Relaxed structures: Fm-3m RbF(100) on Ibam SiS2(010)

2 cells of RbF(100) on 1 of SiS2(010), with [010] along [001]; the film is strained by −0.1% and −1.1% in the plane and +0.5% along its normal. The learned potential PET-MAD placed the film on the substrate, for up to three pairs of terminations. DFT then relaxed up to 6 Å on each side of the interface, with the rest of the substrate held and the rest of the film rigid, and the same atoms of each slab alone.

The interface (14 F, 14 Rb, 16 S and 8 Si atoms), relaxed in r2SCAN+rVV10:
52
Lattice="5.5245 0 0 0 5.5796 0 0 0 50.4" pbc="T T F"
S 2.76 1.646 6.849
S 5.522 3.941 6.853
Si 1.379 2.792 8.003
Si 4.141 2.793 8.003
S 5.522 1.631 9.139
S 2.759 3.947 9.145
S 2.762 1.167 11.713
S 0 4.412 11.713
Si 1.381 0 12.841
Si 4.143 0 12.841
S 0 1.167 13.97
S 2.762 4.412 13.97
S 2.762 1.623 16.46
S 0 3.957 16.46
Si 1.381 2.79 17.588
Si 4.143 2.79 17.588
S 0 1.623 18.716
S 2.762 3.957 18.716
S 2.766 1.173 21.246
S 5.518 4.421 21.255
Si 1.378 0.013 22.38
Si 4.141 0.01 22.394
S 0.002 1.165 23.528
S 2.754 4.446 23.538
Rb 1.518 0.278 26.711
F 4.274 0.284 26.734
F 1.514 3.067 26.681
Rb 4.28 3.072 26.68
F 1.518 0.291 29.476
Rb 4.281 0.293 29.504
Rb 1.519 3.08 29.485
F 4.281 3.084 29.457
Rb 1.523 0.296 32.291
F 4.285 0.296 32.291
F 1.523 3.085 32.291
Rb 4.285 3.085 32.291
F 1.523 0.296 35.1
Rb 4.285 0.296 35.1
Rb 1.523 3.085 35.1
F 4.285 3.085 35.1
Rb 1.523 0.296 37.909
F 4.285 0.296 37.909
F 1.523 3.085 37.909
Rb 4.285 3.085 37.909
F 1.525 0.301 40.745
Rb 4.293 0.303 40.713
Rb 1.53 3.093 40.713
F 4.287 3.09 40.745
Rb 1.521 0.296 43.531
F 4.282 0.295 43.475
F 1.52 3.085 43.475
Rb 4.283 3.086 43.531

The strained slab of Fm-3m RbF(100) alone (14 F and 14 Rb atoms), relaxed in r2SCAN+rVV10:
28
Lattice="5.5245 0 0 0 5.5796 0 0 0 30.24" pbc="T T F"
Rb 1.523 0.299 6.688
F 4.284 0.298 6.745
F 1.522 3.088 6.745
Rb 4.285 3.089 6.688
F 1.522 0.299 9.48
Rb 4.286 0.299 9.51
Rb 1.524 3.089 9.51
F 4.284 3.089 9.48
Rb 1.525 0.298 12.312
F 4.287 0.298 12.312
F 1.525 3.088 12.312
Rb 4.287 3.088 12.312
F 1.525 0.298 15.121
Rb 4.287 0.298 15.121
Rb 1.525 3.088 15.121
F 4.287 3.088 15.121
Rb 1.525 0.298 17.93
F 4.287 0.298 17.93
F 1.525 3.088 17.93
Rb 4.287 3.088 17.93
Rb 4.295 0.306 20.733
Rb 1.532 3.096 20.733
F 1.527 0.303 20.766
F 4.289 3.093 20.766
F 4.284 0.298 23.496
F 1.522 3.087 23.496
Rb 1.523 0.299 23.552
Rb 4.285 3.089 23.552
